Relaxed structures: amorphous La0.6Zr0.4O1.24N0.31 on 4H-SiC

The learned potential PET-MAD made the insulator by melting and quenching. DFT then relaxed each cell, the stacks only partly.

A periodic stack with two interfaces, and hydrogen caps where the channel is cut (C120H24La21N13O52Si120Zr14), relaxed in r2SCAN:
364
Lattice="9.2284 5.328 0 -9.2284 5.328 0 0 0 45.3558" pbc="T T T"
Si -4.572 2.7 0.03
Si -1.544 2.654 0.006
Si 4.575 2.708 0.003
Si 3.06 5.337 0.007
Si -0.075 5.363 0.021
Si -3.108 5.367 0.472
C -3.066 1.775 0.629
C 0.009 1.782 0.564
C 3.058 1.776 0.588
C -7.683 4.444 0.55
C -4.655 4.476 0.634
C 1.492 4.46 0.595
C 4.607 4.47 0.627
C 7.689 4.452 0.577
C -3.083 7.15 0.645
C -0.017 7.122 0.624
C 3.102 7.122 0.622
C -1.572 4.434 0.682
Si 0.004 1.768 2.477
Si 3.064 1.773 2.478
Si -7.69 4.447 2.464
Si 1.534 4.442 2.492
Si 4.612 4.449 2.497
Si 7.695 4.444 2.472
Si 0.002 7.114 2.505
Si 3.084 7.101 2.504
Si 6.155 7.089 2.503
Si -4.635 4.444 2.557
Si -1.537 4.43 2.58
Si -3.076 7.123 2.563
C -1.538 0.888 3.142
C 1.538 0.888 3.142
C -6.152 3.552 3.142
C -3.076 3.552 3.142
C 0 3.552 3.142
C 3.076 3.552 3.142
C 6.152 3.552 3.142
C -4.614 6.216 3.142
C -1.538 6.216 3.142
C 1.538 6.216 3.142
C 4.614 6.216 3.142
C 0 8.88 3.142
Si -1.538 0.888 5.036
Si 1.538 0.888 5.036
Si -6.152 3.552 5.036
Si -3.076 3.552 5.036
Si 0 3.552 5.036
Si 3.076 3.552 5.036
Si 6.152 3.552 5.036
Si -4.614 6.216 5.036
Si -1.538 6.216 5.036
Si 1.538 6.216 5.036
Si 4.614 6.216 5.036
Si 0 8.88 5.036
C -3.076 1.776 5.666
C 0 1.776 5.666
C 3.076 1.776 5.666
C -7.69 4.44 5.666
C -4.614 4.44 5.666
C -1.538 4.44 5.666
C 1.538 4.44 5.666
C 4.614 4.44 5.666
C 7.69 4.44 5.666
C -3.076 7.104 5.666
C 0 7.104 5.666
C 3.076 7.104 5.666
Si -3.076 1.776 7.554
Si 0 1.776 7.554
Si 3.076 1.776 7.554
Si -7.69 4.44 7.554
Si -4.614 4.44 7.554
Si -1.538 4.44 7.554
Si 1.538 4.44 7.554
Si 4.614 4.44 7.554
Si 7.69 4.44 7.554
Si -3.076 7.104 7.554
Si 0 7.104 7.554
Si 3.076 7.104 7.554
C 0 0 8.178
C -4.614 2.664 8.178
C -1.538 2.664 8.178
C 1.538 2.664 8.178
C 4.614 2.664 8.178
C -6.152 5.328 8.178
C -3.076 5.328 8.178
C 0 5.328 8.178
C 3.076 5.328 8.178
C 6.152 5.328 8.178
C -1.538 7.992 8.178
C 1.538 7.992 8.178
Si 0 0 10.071
Si -4.614 2.664 10.071
Si -1.538 2.664 10.071
Si 1.538 2.664 10.071
Si 4.614 2.664 10.071
Si -6.152 5.328 10.071
Si -3.076 5.328 10.071
Si 0 5.328 10.071
Si 3.076 5.328 10.071
Si 6.152 5.328 10.071
Si -1.538 7.992 10.071
Si 1.538 7.992 10.071
C -3.076 1.776 10.702
C 0 1.776 10.702
C 3.076 1.776 10.702
C -7.69 4.44 10.702
C -4.614 4.44 10.702
C -1.538 4.44 10.702
C 1.538 4.44 10.702
C 4.614 4.44 10.702
C 7.69 4.44 10.702
C -3.076 7.104 10.702
C 0 7.104 10.702
C 3.076 7.104 10.702
H -3.076 1.776 11.772
H 0 1.776 11.772
H 3.076 1.776 11.772
H -7.69 4.44 11.772
H -4.614 4.44 11.772
H -1.538 4.44 11.772
H 1.538 4.44 11.772
H 4.614 4.44 11.772
H 7.69 4.44 11.772
H -3.076 7.104 11.772
H 0 7.104 11.772
H 3.076 7.104 11.772
H -3.076 1.776 15.632
H 0 1.776 15.632
H 3.076 1.776 15.632
H -7.69 4.44 15.632
H -4.614 4.44 15.632
H -1.538 4.44 15.632
H 1.538 4.44 15.632
H 4.614 4.44 15.632
H 7.69 4.44 15.632
H -3.076 7.104 15.632
H 0 7.104 15.632
H 3.076 7.104 15.632
C -3.076 1.776 16.702
C 0 1.776 16.702
C 3.076 1.776 16.702
C -7.69 4.44 16.702
C -4.614 4.44 16.702
C -1.538 4.44 16.702
C 1.538 4.44 16.702
C 4.614 4.44 16.702
C 7.69 4.44 16.702
C -3.076 7.104 16.702
C 0 7.104 16.702
C 3.076 7.104 16.702
Si 0 0 17.333
Si -4.614 2.664 17.333
Si -1.538 2.664 17.333
Si 1.538 2.664 17.333
Si 4.614 2.664 17.333
Si -6.152 5.328 17.333
Si -3.076 5.328 17.333
Si 0 5.328 17.333
Si 3.076 5.328 17.333
Si 6.152 5.328 17.333
Si -1.538 7.992 17.333
Si 1.538 7.992 17.333
C 0 0 19.227
C -4.614 2.664 19.227
C -1.538 2.664 19.227
C 1.538 2.664 19.227
C 4.614 2.664 19.227
C -6.152 5.328 19.227
C -3.076 5.328 19.227
C 0 5.328 19.227
C 3.076 5.328 19.227
C 6.152 5.328 19.227
C -1.538 7.992 19.227
C 1.538 7.992 19.227
Si -3.076 1.776 19.85
Si 0 1.776 19.85
Si 3.076 1.776 19.85
Si -7.69 4.44 19.85
Si -4.614 4.44 19.85
Si -1.538 4.44 19.85
Si 1.538 4.44 19.85
Si 4.614 4.44 19.85
Si 7.69 4.44 19.85
Si -3.076 7.104 19.85
Si 0 7.104 19.85
Si 3.076 7.104 19.85
C -3.076 1.776 21.738
C 0 1.776 21.738
C 3.076 1.776 21.738
C -7.69 4.44 21.738
C -4.614 4.44 21.738
C -1.538 4.44 21.738
C 1.538 4.44 21.738
C 4.614 4.44 21.738
C 7.69 4.44 21.738
C -3.076 7.104 21.738
C 0 7.104 21.738
C 3.076 7.104 21.738
Si -1.538 0.888 22.369
Si 1.538 0.888 22.369
Si -6.152 3.552 22.369
Si -3.076 3.552 22.369
Si 0 3.552 22.369
Si 3.076 3.552 22.369
Si 6.152 3.552 22.369
Si -4.614 6.216 22.369
Si -1.538 6.216 22.369
Si 1.538 6.216 22.369
Si 4.614 6.216 22.369
Si 0 8.88 22.369
C -1.538 0.888 24.262
C 1.538 0.888 24.262
C -6.152 3.552 24.262
C -3.076 3.552 24.262
C 0 3.552 24.262
C 3.076 3.552 24.262
C 6.152 3.552 24.262
C -4.614 6.216 24.262
C -1.538 6.216 24.262
C 1.538 6.216 24.262
C 4.614 6.216 24.262
C 0 8.88 24.262
Si 0.004 1.77 24.912
Si -4.62 4.431 24.887
Si -1.531 4.441 24.892
Si 1.542 4.447 24.872
Si 4.608 4.427 24.893
Si -6.153 7.095 24.875
Si -3.071 7.102 24.888
Si 0.002 7.11 24.915
Si 3.077 7.11 24.886
Si 6.165 7.091 24.907
Si -1.538 9.758 24.909
Si 1.529 9.764 24.914
C 1.566 4.468 26.737
C 0.026 1.768 26.818
C -4.625 4.402 26.771
C -1.512 4.446 26.777
C 4.587 4.385 26.793
C 6.201 7.05 26.83
C -6.16 7.067 26.752
C -3.066 7.079 26.763
C 0.018 7.115 26.84
C 3.1 7.117 26.761
C -1.549 9.723 26.804
C 1.508 9.751 26.824
Si 1.576 2.709 27.343
Si -1.484 2.689 27.424
Si 6.128 5.221 27.4
Si -6.176 5.293 27.375
Si -3.085 5.296 27.381
Si 0.048 5.332 27.395
Si 3.094 5.362 27.398
Si -4.625 7.902 27.381
Si 4.663 7.949 27.392
Si 9.177 5.304 27.526
Si -1.555 7.951 27.467
Si 1.582 7.985 27.456
O 1.719 2.918 28.963
O 0.186 5.366 29.038
O 3.128 5.573 29.023
O -4.63 7.657 29.023
O 4.774 7.806 29.03
O -1.412 2.818 29.071
O 6.007 4.956 29.061
O -6.226 5.314 29.052
N -3.206 5.257 29.061
O -1.66 7.902 29.146
O 1.728 7.997 29.135
N 9.031 5.282 29.24
Zr -4.644 5.775 30.277
La 1.25 1.235 30.389
La 6.802 6.649 30.4
Zr -3.347 8.628 30.415
La -1.466 5.037 30.49
Zr 3.349 7.812 30.5
La 2.004 4.606 30.625
La 0.009 8.731 30.79
O 4.086 3.593 31.267
O -4.465 3.892 31.263
O -3.14 6.67 31.563
O 0.017 3.264 31.658
O 2.104 8.679 31.814
N 6.868 4.295 31.939
O 3.372 6.286 31.863
O -6.114 6.147 32.041
O -0.089 6.461 32.105
O 0.302 0.231 32.306
O -2.358 1.779 32.702
Zr -1.019 3.014 33.35
La 4.426 4.443 33.319
La -4.506 4.688 33.47
Zr 7.944 5.068 33.574
Zr 1.869 1.204 33.652
Zr -1.37 6.784 33.659
La 2.013 7.391 33.794
O 2.556 3.064 33.967
N -2.061 4.734 34.043
N -0.378 8.615 34.151
N -0.059 1.644 34.514
O 4.155 8.117 34.465
O -6.343 5.455 34.922
O 3.277 5.67 35.015
N 6.246 5.218 35.138
O 0.113 6.081 35.122
N -2.318 7.122 35.738
Zr 4.916 6.759 35.785
La 2.038 3.935 36.21
Zr -1.831 4.929 36.235
O -2.81 2.886 36.325
Zr -0.126 7.876 36.273
O 1.815 8.25 36.48
Zr -3.059 8.852 36.547
La -0.884 1.432 36.669
O 4.247 3.274 36.897
O -0.331 3.864 37.019
O -0.909 9.665 37.023
La -6.678 5.028 37.405
O 1.437 1.765 37.535
O 4.548 6.493 37.722
O -2.848 5.083 38.014
O -0.227 6.942 38.094
O 2.143 4.65 38.536
O -2.733 8.7 38.615
O -5.54 3.649 38.799
La 2.155 7.088 38.761
La -3.434 2.888 38.869
Zr -0.959 9.855 39.212
N -1.202 1.196 39.272
La 0.491 3.125 39.316
La 4.177 3.593 39.424
O 1.002 9.487 39.381
La -2.034 6.507 39.598
O 2.237 2.844 40.914
O -0.954 4.698 40.856
O 5.15 4.861 41.022
O 2.066 6.851 41.092
N -3.976 7.165 41.136
O -1.216 9.335 41.201
O -3.242 2.772 41.274
La -1.506 1.087 42.113
La 1.195 9.148 42.066
La 1.168 4.846 42.294
La 4.23 6.652 42.26
Zr -5.834 7.123 42.441
Zr -3.101 8.768 42.405
La -2.789 4.497 42.64
N -6.115 5.356 43.413
N 6.152 5.364 43.52
O 1.661 2.747 43.624
O -9.203 5.313 43.613
O -1.551 2.796 43.724
N 4.64 2.754 43.676
O 2.982 5.346 43.732
O 1.572 7.805 43.728
O -1.67 7.953 43.676
O -4.403 2.938 43.788
O -0.417 5.32 43.78
Si 6.148 5.34 45.237
Si -6.173 5.35 45.151
Si 1.548 2.685 45.266
Si -1.534 8.011 45.298
Si 1.548 7.97 45.344
Si 0.003 10.65 45.261

A periodic stack with two interfaces, and hydrogen caps where the channel is cut (C120H24La21N13O52Si120Zr14), relaxed in r2SCAN:
364
Lattice="9.2284 5.328 0 -9.2284 5.328 0 0 0 45.7822" pbc="T T T"
Si 0.016 0.037 -0.003
Si -1.503 2.647 0.013
Si 1.532 2.673 0.001
Si 3.057 5.326 0.021
C -4.606 4.409 0.519
Si 6.188 5.322 0.462
C -7.678 4.449 0.578
C -1.521 4.42 0.62
C 4.627 4.436 0.621
C -6.112 7.118 0.557
C -3.047 7.077 0.586
C 0.021 7.082 0.617
C 3.072 7.099 0.618
C -1.503 9.744 0.646
C -3.06 1.779 0.656
C 0.012 1.775 0.663
C 1.552 4.436 0.655
Si 0.009 1.78 2.521
Si -7.681 4.445 2.481
Si -4.617 4.436 2.454
Si -1.532 4.441 2.496
Si 1.534 4.443 2.516
Si -6.139 7.101 2.468
Si -3.074 7.087 2.48
Si 0.003 7.092 2.499
Si 3.067 7.109 2.5
Si -3.075 1.788 2.567
Si 4.608 4.431 2.558
Si -1.524 9.757 2.568
C -1.538 0.888 3.142
C 1.538 0.888 3.142
C -6.152 3.552 3.142
C -3.076 3.552 3.142
C 0 3.552 3.142
C 3.076 3.552 3.142
C 6.152 3.552 3.142
C -4.614 6.216 3.142
C -1.538 6.216 3.142
C 1.538 6.216 3.142
C 4.614 6.216 3.142
C 0 8.88 3.142
Si -1.538 0.888 5.036
Si 1.538 0.888 5.036
Si -6.152 3.552 5.036
Si -3.076 3.552 5.036
Si 0 3.552 5.036
Si 3.076 3.552 5.036
Si 6.152 3.552 5.036
Si -4.614 6.216 5.036
Si -1.538 6.216 5.036
Si 1.538 6.216 5.036
Si 4.614 6.216 5.036
Si 0 8.88 5.036
C -3.076 1.776 5.666
C 0 1.776 5.666
C 3.076 1.776 5.666
C -7.69 4.44 5.666
C -4.614 4.44 5.666
C -1.538 4.44 5.666
C 1.538 4.44 5.666
C 4.614 4.44 5.666
C 7.69 4.44 5.666
C -3.076 7.104 5.666
C 0 7.104 5.666
C 3.076 7.104 5.666
Si -3.076 1.776 7.554
Si 0 1.776 7.554
Si 3.076 1.776 7.554
Si -7.69 4.44 7.554
Si -4.614 4.44 7.554
Si -1.538 4.44 7.554
Si 1.538 4.44 7.554
Si 4.614 4.44 7.554
Si 7.69 4.44 7.554
Si -3.076 7.104 7.554
Si 0 7.104 7.554
Si 3.076 7.104 7.554
C 0 0 8.178
C -4.614 2.664 8.178
C -1.538 2.664 8.178
C 1.538 2.664 8.178
C 4.614 2.664 8.178
C -6.152 5.328 8.178
C -3.076 5.328 8.178
C 0 5.328 8.178
C 3.076 5.328 8.178
C 6.152 5.328 8.178
C -1.538 7.992 8.178
C 1.538 7.992 8.178
Si 0 0 10.071
Si -4.614 2.664 10.071
Si -1.538 2.664 10.071
Si 1.538 2.664 10.071
Si 4.614 2.664 10.071
Si -6.152 5.328 10.071
Si -3.076 5.328 10.071
Si 0 5.328 10.071
Si 3.076 5.328 10.071
Si 6.152 5.328 10.071
Si -1.538 7.992 10.071
Si 1.538 7.992 10.071
C -3.076 1.776 10.702
C 0 1.776 10.702
C 3.076 1.776 10.702
C -7.69 4.44 10.702
C -4.614 4.44 10.702
C -1.538 4.44 10.702
C 1.538 4.44 10.702
C 4.614 4.44 10.702
C 7.69 4.44 10.702
C -3.076 7.104 10.702
C 0 7.104 10.702
C 3.076 7.104 10.702
H -3.076 1.776 11.772
H 0 1.776 11.772
H 3.076 1.776 11.772
H -7.69 4.44 11.772
H -4.614 4.44 11.772
H -1.538 4.44 11.772
H 1.538 4.44 11.772
H 4.614 4.44 11.772
H 7.69 4.44 11.772
H -3.076 7.104 11.772
H 0 7.104 11.772
H 3.076 7.104 11.772
H -3.076 1.776 15.632
H 0 1.776 15.632
H 3.076 1.776 15.632
H -7.69 4.44 15.632
H -4.614 4.44 15.632
H -1.538 4.44 15.632
H 1.538 4.44 15.632
H 4.614 4.44 15.632
H 7.69 4.44 15.632
H -3.076 7.104 15.632
H 0 7.104 15.632
H 3.076 7.104 15.632
C -3.076 1.776 16.702
C 0 1.776 16.702
C 3.076 1.776 16.702
C -7.69 4.44 16.702
C -4.614 4.44 16.702
C -1.538 4.44 16.702
C 1.538 4.44 16.702
C 4.614 4.44 16.702
C 7.69 4.44 16.702
C -3.076 7.104 16.702
C 0 7.104 16.702
C 3.076 7.104 16.702
Si 0 0 17.333
Si -4.614 2.664 17.333
Si -1.538 2.664 17.333
Si 1.538 2.664 17.333
Si 4.614 2.664 17.333
Si -6.152 5.328 17.333
Si -3.076 5.328 17.333
Si 0 5.328 17.333
Si 3.076 5.328 17.333
Si 6.152 5.328 17.333
Si -1.538 7.992 17.333
Si 1.538 7.992 17.333
C 0 0 19.227
C -4.614 2.664 19.227
C -1.538 2.664 19.227
C 1.538 2.664 19.227
C 4.614 2.664 19.227
C -6.152 5.328 19.227
C -3.076 5.328 19.227
C 0 5.328 19.227
C 3.076 5.328 19.227
C 6.152 5.328 19.227
C -1.538 7.992 19.227
C 1.538 7.992 19.227
Si -3.076 1.776 19.85
Si 0 1.776 19.85
Si 3.076 1.776 19.85
Si -7.69 4.44 19.85
Si -4.614 4.44 19.85
Si -1.538 4.44 19.85
Si 1.538 4.44 19.85
Si 4.614 4.44 19.85
Si 7.69 4.44 19.85
Si -3.076 7.104 19.85
Si 0 7.104 19.85
Si 3.076 7.104 19.85
C -3.076 1.776 21.738
C 0 1.776 21.738
C 3.076 1.776 21.738
C -7.69 4.44 21.738
C -4.614 4.44 21.738
C -1.538 4.44 21.738
C 1.538 4.44 21.738
C 4.614 4.44 21.738
C 7.69 4.44 21.738
C -3.076 7.104 21.738
C 0 7.104 21.738
C 3.076 7.104 21.738
Si -1.538 0.888 22.368
Si 1.538 0.888 22.368
Si -6.152 3.552 22.368
Si -3.076 3.552 22.368
Si 0 3.552 22.368
Si 3.076 3.552 22.368
Si 6.152 3.552 22.368
Si -4.614 6.216 22.368
Si -1.538 6.216 22.368
Si 1.538 6.216 22.368
Si 4.614 6.216 22.368
Si 0 8.88 22.368
C -1.538 0.888 24.262
C 1.538 0.888 24.262
C -6.152 3.552 24.262
C -3.076 3.552 24.262
C 0 3.552 24.262
C 3.076 3.552 24.262
C 6.152 3.552 24.262
C -4.614 6.216 24.262
C -1.538 6.216 24.262
C 1.538 6.216 24.262
C 4.614 6.216 24.262
C 0 8.88 24.262
Si 4.609 4.455 24.821
Si -3.063 7.091 24.834
Si -3.074 1.783 24.915
Si -0.005 1.786 24.928
Si -4.605 4.428 24.921
Si -1.547 4.428 24.936
Si 1.527 4.437 24.909
Si 7.699 4.453 24.877
Si -6.161 7.094 24.851
Si 0.001 7.108 24.926
Si 3.062 7.106 24.934
Si 1.535 9.761 24.915
C 4.592 4.453 26.71
C 7.681 4.484 26.735
C -3.062 7.102 26.728
C -0.007 1.792 26.829
C -4.591 4.423 26.799
C -1.56 4.426 26.84
C 1.521 4.42 26.785
C -6.146 7.08 26.788
C -0.037 7.113 26.837
C 3.042 7.094 26.839
C 6.134 7.105 26.804
C 1.515 9.774 26.794
Si -4.6 7.997 26.893
Si -0.024 0.021 27.423
Si -6.131 5.257 27.432
Si -0.013 5.309 27.422
Si 3.044 5.292 27.423
Si 6.126 5.325 27.359
Si -1.579 8.074 27.369
Si -1.568 2.645 27.506
Si 1.548 2.654 27.5
Si -3.079 5.35 27.534
Si 1.493 8.016 27.533
Si 4.59 7.979 27.474
O 3.133 5.114 29.031
O 5.956 5.225 28.961
O -1.805 8.282 28.967
N -6.08 5.269 29.123
O 0.015 5.258 29.065
O 9.144 5.355 29.084
O 4.548 7.956 29.102
O -1.581 2.549 29.172
N 1.786 2.559 29.189
N -3.051 5.635 29.216
N 1.417 8.138 29.258
La -5.286 7.502 29.912
Zr -7.694 4.7 30.192
La -1.229 6.806 30.379
La 0.236 3.431 30.517
La 2.873 6.763 30.517
La 7 5.894 30.661
La -4.126 4.322 30.764
O -6.029 5.812 31.535
O 5.278 7.285 31.689
O 4.81 3.584 31.819
O 1.104 5.32 31.841
O 1.914 8.66 31.896
O -0.04 0.075 31.958
N -2.979 6.178 32.322
O -1.206 8.179 32.608
O -0.975 3.175 32.82
O 1.659 2.212 32.964
La 2.819 4.238 33.207
Zr -3.279 7.919 33.151
Zr 0.537 8.996 33.232
La -0.686 5.558 33.536
Zr -6.175 6.041 33.465
Zr -0.271 1.439 33.561
Zr 5.286 7.361 33.709
O -4.6 4.034 33.866
N 6.965 6.029 33.911
O 3.625 6.325 33.94
N -7.833 5.183 34.427
N -5.09 7.577 34.398
O 1.17 4.839 34.798
O 0.381 7.666 34.853
O -0.365 1.472 35.691
O -1.74 5.757 35.662
N -2.775 8.935 35.801
La -3.821 4.782 35.918
Zr 7.047 5.679 35.939
La 2.467 6.738 35.976
N 5.493 7.371 36.05
Zr 4.573 3.043 36.362
La 0.701 3.444 36.518
Zr -8.064 5.13 36.57
Zr -0.981 7.555 36.6
O 2.992 4.302 36.771
O -4.853 6.497 37.041
O 2.572 9.093 37.093
N -0.433 9.481 37.29
O 0.615 6.558 37.459
O 1.348 1.349 37.853
Zr -3.81 2.242 38.056
O 6.845 6.223 38.235
O -3.38 4.201 38.337
O 4.913 3.423 38.637
O 3.613 6.828 38.583
O -1.916 7.18 38.577
O 0.443 3.655 38.754
La 1.673 8.147 39.202
La 7.192 4.17 39.304
La 2.897 4.591 39.313
La -4.423 6.52 39.267
La -0.977 5.226 39.667
Zr 0.704 1.831 39.81
O 2.61 2.062 40.232
O 1.211 6.084 40.199
O -9.166 5.294 40.371
O 0.122 3.155 41.391
O 2.261 8.497 41.423
O -2.719 3.709 41.489
O 3.609 4.742 41.583
O -4.297 6.366 41.624
O -2.351 9.027 41.709
O -1.1 6.077 41.849
La 1.651 6.157 42.548
La -4.795 4.051 42.558
La 0.092 9.343 42.551
La 2.922 2.275 42.666
Zr -1.261 3.987 42.8
Zr -2.744 7.016 42.833
La 5.268 5.056 43.047
N -2.917 5.266 43.944
N 4.908 2.86 43.953
O -6.155 5.423 44.019
O 0.056 5.197 44.127
O 4.69 7.657 44.102
O 1.487 7.974 44.105
O -1.422 8.05 44.146
O -1.598 2.587 44.177
O 1.419 2.721 44.184
O 3.134 5.262 44.182
O 9.084 5.403 44.172
Si -6.145 5.344 45.668
Si -3.033 5.287 45.657
Si 4.61 7.923 45.717
Si -4.535 7.992 45.659
Si 1.535 7.989 45.738
Si 0.021 5.292 45.763
Si -1.499 7.956 45.775
